Relaxed crystal structures

(NH4)2MgRuF6 (I4/m), relaxed in HSE06:
{"group": "I4/m", "cell": {"a": 5.897, "c": 8.123}, "sites": [["Ru", "2a", 0, 0, 0], ["Mg", "2b", 0, 0, 0.5], ["F", "4e", 0, 0, 0.2583], ["F", "8h", 0.2408, 0.2694, 0], ["N", "4d", 0, 0.5, 0.25], ["H", "16i", 0.0953, 0.3966, 0.1763]]}

(NH4)6K3Mg7Ru2F27 (P-3), relaxed in HSE06:
{"group": "P-3", "cell": {"a": 9.982, "c": 7.072}, "sites": [["Mg", "1a", 0, 0, 0], ["Mg", "6g", 0.3322, -0.0009, 0.3408], ["Ru", "2d", "2/3", "1/3", -0.0037], ["K", "1b", 0, 0, 0.5], ["K", "2d", "2/3", "1/3", 0.4922], ["F", "6g", 0.1651, -0.0046, 0.1664], ["F", "6g", 0.8421, 0.3435, 0.1742], ["F", "6g", 0.4944, 0.3203, 0.8138], ["F", "3f", 0.5, 0, 0.5], ["F", "6g", 0.3272, 0.1684, 0.4872], ["N", "6g", 0.3353, 0.3329, 0.1601], ["H", "6g", 0.3123, 0.2621, 0.2744], ["H", "6g", 0.4529, 0.3991, 0.147], ["H", "6g", 0.2877, 0.2677, 0.0415], ["H", "6g", 0.2876, 0.4017, 0.1797]]}

(NH4)6Rb3Mg7Ru2F27 (R-3), relaxed in HSE06:
{"group": "R-3", "cell": {"a": 10.045, "c": 21.313}, "sites": [["Mg", "3a", 0, 0, 0], ["Mg", "18f", 0.9983, 0.328, 0.1127], ["Ru", "6c", 0, 0, 0.3335], ["Rb", "3b", 0, 0, 0.5], ["Rb", "6c", 0, 0, 0.1658], ["F", "18f", 0.9973, 0.1665, 0.0543], ["F", "18f", 0.3447, 0.8446, 0.058], ["F", "18f", 0.322, 0.4927, 0.941], ["F", "18f", 0.1717, 0.3303, 0.1629], ["F", "9d", 0.5, 0, 0.5], ["N", "18f", 0.3343, 0.3358, 0.0539], ["H", "18f", 0.2667, 0.3148, 0.0927], ["H", "18f", 0.4013, 0.4524, 0.0487], ["H", "18f", 0.2668, 0.2886, 0.0152], ["H", "18f", 0.4015, 0.2867, 0.0594]]}

(NH4)6Tl3Mg8RuF27 (R-3), relaxed in HSE06:
{"group": "R-3", "cell": {"a": 10.051, "c": 21.23}, "sites": [["Ru", "3a", 0, 0, 0], ["Mg", "18f", 0.9966, 0.3352, 0.1117], ["Mg", "6c", 0, 0, 0.3329], ["Tl", "3b", 0, 0, 0.5], ["Tl", "6c", 0, 0, 0.1624], ["F", "18f", 0.9975, 0.1764, 0.0537], ["F", "18f", 0.3476, 0.841, 0.0552], ["F", "18f", 0.3252, 0.4997, 0.9426], ["F", "18f", 0.1683, 0.3323, 0.1632], ["F", "9d", 0.5, 0, 0.5], ["N", "18f", 0.333, 0.3338, 0.0552], ["H", "18f", 0.2639, 0.3146, 0.0934], ["H", "18f", 0.3995, 0.4501, 0.0489], ["H", "18f", 0.2674, 0.2841, 0.016], ["H", "18f", 0.4007, 0.2862, 0.0625]]}

(NH4)6Tl3Mg8OsF27 (R-3), relaxed in HSE06:
{"group": "R-3", "cell": {"a": 10.08, "c": 21.153}, "sites": [["Os", "3a", 0, 0, 0], ["Mg", "18f", 0.9959, 0.3364, 0.1116], ["Mg", "6c", 0, 0, 0.3324], ["Tl", "3b", 0, 0, 0.5], ["Tl", "6c", 0, 0, 0.1593], ["F", "18f", 0.9974, 0.18, 0.0519], ["F", "18f", 0.3481, 0.841, 0.0552], ["F", "18f", 0.326, 0.5006, 0.9422], ["F", "18f", 0.1672, 0.332, 0.1629], ["F", "9d", 0.5, 0, 0.5], ["N", "18f", 0.3343, 0.3351, 0.0559], ["H", "18f", 0.2647, 0.3169, 0.0939], ["H", "18f", 0.4002, 0.4509, 0.0491], ["H", "18f", 0.2696, 0.2843, 0.0165], ["H", "18f", 0.4022, 0.2884, 0.0641]]}

(NH4)6Tl3Mg8RuF27 (R3), no spin, relaxed in HSE06:
{"group": "R3", "cell": {"a": 10.013, "c": 21.397}, "sites": [["Ru", "3a", 0, 0, 0.0031], ["Mg", "3a", 0, 0, 0.3343], ["Mg", "3a", 0, 0, 0.6679], ["Mg", "9b", 0.996, 0.3352, 0.1118], ["Mg", "9b", 0.001, 0.6621, 0.8884], ["Tl", "9b", 0.669, 0.6675, 0.9452], ["F", "9b", 0.9986, 0.1714, 0.0589], ["F", "9b", 0.003, 0.8251, 0.9464], ["F", "9b", 0.345, 0.8402, 0.0555], ["F", "9b", 0.6635, 0.1672, 0.9438], ["F", "9b", 0.3369, 0.5045, 0.9437], ["F", "9b", 0.6754, 0.5014, 0.0573], ["F", "9b", 0.1724, 0.3416, 0.163], ["F", "9b", 0.8406, 0.6761, 0.8329], ["F", "9b", 0.5038, 0.0071, 0.5005], ["N", "9b", 0.333, 0.3327, 0.0549], ["H", "9b", 0.2626, 0.3118, 0.0925], ["H", "9b", 0.3998, 0.4494, 0.0493], ["H", "9b", 0.2681, 0.2842, 0.0158], ["H", "9b", 0.4009, 0.2845, 0.062], ["N", "3a", 0, 0, 0.1661], ["H", "3a", 0, 0, 0.2135], ["H", "9b", 0.1114, 0.055, 0.1509], ["N", "3a", 0, 0, 0.4995], ["H", "3a", 0, 0, 0.547], ["H", "9b", 0.1111, 0.0625, 0.4844], ["N", "3a", 0, 0, 0.8392], ["H", "3a", 0, 0, 0.8868], ["H", "9b", 0.1115, 0.0644, 0.8243]]}

(NH4)6Tl3Mg8RuF27 (P1), relaxed in HSE06:
{"group": "P1", "cell": {"a": 9.148, "b": 9.225, "c": 9.122, "alpha": 66.66, "beta": 66.41, "gamma": 66}, "sites": [["Ru", "1a", 0.0001, 0.0022, -0.0016], ["Mg", "1a", 0.4497, 0.7757, 0.1118], ["Mg", "1a", 0.8889, 0.5462, 0.2298], ["Mg", "1a", 0.3334, 0.338, 0.3297], ["Mg", "1a", 0.7739, 0.1123, 0.451], ["Mg", "1a", 0.2259, 0.8841, 0.5542], ["Mg", "1a", 0.6674, 0.6712, 0.6623], ["Mg", "1a", 0.1098, 0.45, 0.7766], ["Mg", "1a", 0.5491, 0.2211, 0.8934], ["Tl", "1a", 0.6166, 0.945, 0.275], ["Tl", "1a", 0.9472, 0.2743, 0.6151], ["Tl", "1a", 0.2786, 0.6142, 0.9443], ["F", "1a", 0.2271, 0.8922, 0.0624], ["F", "1a", 0.6635, 0.6622, 0.1786], ["F", "1a", 0.113, 0.4431, 0.276], ["F", "1a", 0.5498, 0.2292, 0.3964], ["F", "1a", -0.0049, -0.0023, 0.5115], ["F", "1a", 0.4481, 0.7779, 0.6061], ["F", "1a", 0.8847, 0.5639, 0.7277], ["F", "1a", 0.3259, 0.334, 0.8438], ["F", "1a", 0.7717, 0.1151, 0.9384], ["F", "1a", 0.0633, 0.2267, 0.8833], ["F", "1a", 0.5073, -0.0056, -0.0017], ["F", "1a", 0.9445, 0.7701, 0.1135], ["F", "1a", 0.3987, 0.5531, 0.217], ["F", "1a", 0.8394, 0.3263, 0.335], ["F", "1a", 0.282, 0.1096, 0.4415], ["F", "1a", 0.7295, 0.8878, 0.5521], ["F", "1a", 0.1747, 0.6623, 0.6624], ["F", "1a", 0.612, 0.4446, 0.7768], ["F", "1a", 0.879, 0.0665, 0.2263], ["F", "1a", 0.3267, 0.8327, 0.3335], ["F", "1a", 0.7814, 0.6078, 0.4466], ["F", "1a", 0.2141, 0.3991, 0.5509], ["F", "1a", 0.6533, 0.1683, 0.6702], ["F", "1a", 0.1192, 0.9407, 0.7708], ["F", "1a", 0.5504, 0.7301, 0.8844], ["F", "1a", -0.0098, 0.5005, 0.0021], ["F", "1a", 0.4452, 0.2771, 0.1123], ["N", "1a", 0.1652, 0.1663, 0.1679], ["N", "1a", 0.4998, 0.4997, 0.5014], ["N", "1a", 0.8336, 0.8344, 0.8345], ["N", "1a", 0.0549, 0.7247, 0.3872], ["N", "1a", 0.3865, 0.0559, 0.7232], ["N", "1a", 0.7229, 0.3884, 0.0551], ["H", "1a", 0.2265, 0.1384, 0.2519], ["H", "1a", 0.0416, 0.2226, 0.2158], ["H", "1a", 0.214, 0.2439, 0.0586], ["H", "1a", 0.179, 0.0611, 0.1447], ["H", "1a", 0.5591, 0.4698, 0.5877], ["H", "1a", 0.377, 0.5609, 0.5457], ["H", "1a", 0.5537, 0.5736, 0.3921], ["H", "1a", 0.5094, 0.3952, 0.4796], ["H", "1a", 0.8916, 0.8032, 0.9223], ["H", "1a", 0.7114, 0.8989, 0.8766], ["H", "1a", 0.8909, 0.9056, 0.725], ["H", "1a", 0.8405, 0.7304, 0.814], ["H", "1a", 0.1439, 0.7794, 0.3584], ["H", "1a", 0.0961, 0.6027, 0.4486], ["H", "1a", 0.9449, 0.7813, 0.4609], ["H", "1a", 0.0348, 0.7347, 0.281], ["H", "1a", 0.4727, 0.1136, 0.6958], ["H", "1a", 0.4296, 0.9347, 0.7853], ["H", "1a", 0.2747, 0.1112, 0.7957], ["H", "1a", 0.3697, 0.0638, 0.6161], ["H", "1a", 0.8095, 0.4461, 0.0264], ["H", "1a", 0.7664, 0.2672, 0.1169], ["H", "1a", 0.6115, 0.4436, 0.1283], ["H", "1a", 0.7044, 0.3964, 0.9488]]}

(NH4)6Rb3TlMg9RuF30 (P1), relaxed in HSE06:
{"group": "P1", "cell": {"a": 9.129, "b": 9.176, "c": 9.152, "alpha": 89.87, "beta": 101.69, "gamma": 113.77}, "sites": [["Ru", "1a", 0.0001, 0.0009, 0.0019], ["Mg", "1a", 0.5036, 0.2042, 0.1003], ["Mg", "1a", -0.0003, 0.4062, 0.1994], ["Mg", "1a", 0.5012, 0.6032, 0.3007], ["Mg", "1a", -0.0007, 0.7975, 0.403], ["Mg", "1a", 0.503, -0.0021, 0.4993], ["Mg", "1a", -0.0023, 0.2008, 0.5943], ["Mg", "1a", 0.5015, 0.4, 0.701], ["Mg", "1a", -0.0022, 0.5915, 0.7983], ["Mg", "1a", 0.4961, 0.7972, 0.8992], ["Tl", "1a", 0.2482, 0.1971, 0.3475], ["Rb", "1a", 0.7487, 0.7992, 0.6523], ["Rb", "1a", 0.7499, 0.1995, 0.8487], ["Rb", "1a", 0.2516, 0.8025, 0.1491], ["F", "1a", 0.2592, 0.1038, 0.0553], ["F", "1a", 0.7504, 0.3103, 0.1427], ["F", "1a", 0.2506, 0.4969, 0.242], ["F", "1a", 0.75, 0.6986, 0.3463], ["F", "1a", 0.2513, 0.9034, 0.4581], ["F", "1a", 0.7498, 0.0973, 0.5537], ["F", "1a", 0.2495, 0.2911, 0.65], ["F", "1a", 0.7498, 0.4979, 0.75], ["F", "1a", 0.2488, 0.6902, 0.852], ["F", "1a", 0.7415, 0.8991, 0.9449], ["F", "1a", -0.01, 0.2023, 0.104], ["F", "1a", 0.5081, 0.4032, 0.207], ["F", "1a", 0.0127, 0.6046, 0.3058], ["F", "1a", 0.4985, 0.7989, 0.3998], ["F", "1a", -0.0099, -0.0037, 0.4965], ["F", "1a", 0.5087, 0.2035, 0.5984], ["F", "1a", 0.0052, 0.4011, 0.6963], ["F", "1a", 0.5045, 0.5984, 0.8064], ["F", "1a", 0.0033, 0.7956, 0.896], ["F", "1a", 0.4949, 0.0026, -0.0095], ["F", "1a", 0.0022, 0.8947, 0.2067], ["F", "1a", 0.5086, 0.0981, 0.2981], ["F", "1a", -0.0078, 0.3015, 0.3974], ["F", "1a", 0.4934, 0.5028, 0.5022], ["F", "1a", -0.0087, 0.6936, 0.5984], ["F", "1a", 0.4931, 0.892, 0.6968], ["F", "1a", 0.0012, 0.1093, 0.7971], ["F", "1a", 0.4978, 0.304, 0.9015], ["F", "1a", 0.0002, 0.5004, -0.0006], ["F", "1a", 0.5045, 0.7085, 0.1035], ["N", "1a", 0.7499, 0.4001, 0.4492], ["N", "1a", 0.2497, 0.5978, 0.5504], ["N", "1a", 0.2486, 0.0006, 0.7506], ["N", "1a", 0.2508, 0.3971, 0.9515], ["N", "1a", 0.7519, 0.6049, 0.0497], ["N", "1a", 0.7494, -0.0001, 0.248], ["H", "1a", 0.824, 0.509, 0.5062], ["H", "1a", 0.8229, 0.349, 0.422], ["H", "1a", 0.6763, 0.3289, 0.5146], ["H", "1a", 0.6769, 0.4135, 0.3543], ["H", "1a", 0.3228, 0.7082, 0.605], ["H", "1a", 0.324, 0.5476, 0.5243], ["H", "1a", 0.1771, 0.5277, 0.617], ["H", "1a", 0.1751, 0.6083, 0.4551], ["H", "1a", 0.3492, 0.0126, 0.8317], ["H", "1a", 0.1463, 0.9298, 0.7869], ["H", "1a", 0.2476, 0.1102, 0.732], ["H", "1a", 0.2518, 0.9501, 0.6526], ["H", "1a", 0.2503, 0.4153, 0.0614], ["H", "1a", 0.2498, 0.4953, 0.8993], ["H", "1a", 0.3529, 0.3804, 0.9428], ["H", "1a", 0.15, 0.2975, 0.9017], ["H", "1a", 0.6516, 0.5949, 0.9695], ["H", "1a", 0.8545, 0.6756, 0.0142], ["H", "1a", 0.7513, 0.4944, 0.0658], ["H", "1a", 0.7505, 0.6546, 0.1488], ["H", "1a", 0.6745, 0.8911, 0.1907], ["H", "1a", 0.6774, 0.0518, 0.2758], ["H", "1a", 0.8243, 0.0707, 0.1834], ["H", "1a", 0.8214, 0.9853, 0.3429]]}
